Relaxed crystal structures

Fe3O2(O2)3 (R-3m), relaxed in r2SCAN:
{"group": "R-3m", "cell": {"a": 6.586, "c": 9.293}, "sites": [["Fe", "9d", 0.5, 0, 0.5], ["O", "6c", 0, 0, 0.1372], ["O", "18f", 0.3951, 0, 0]]}
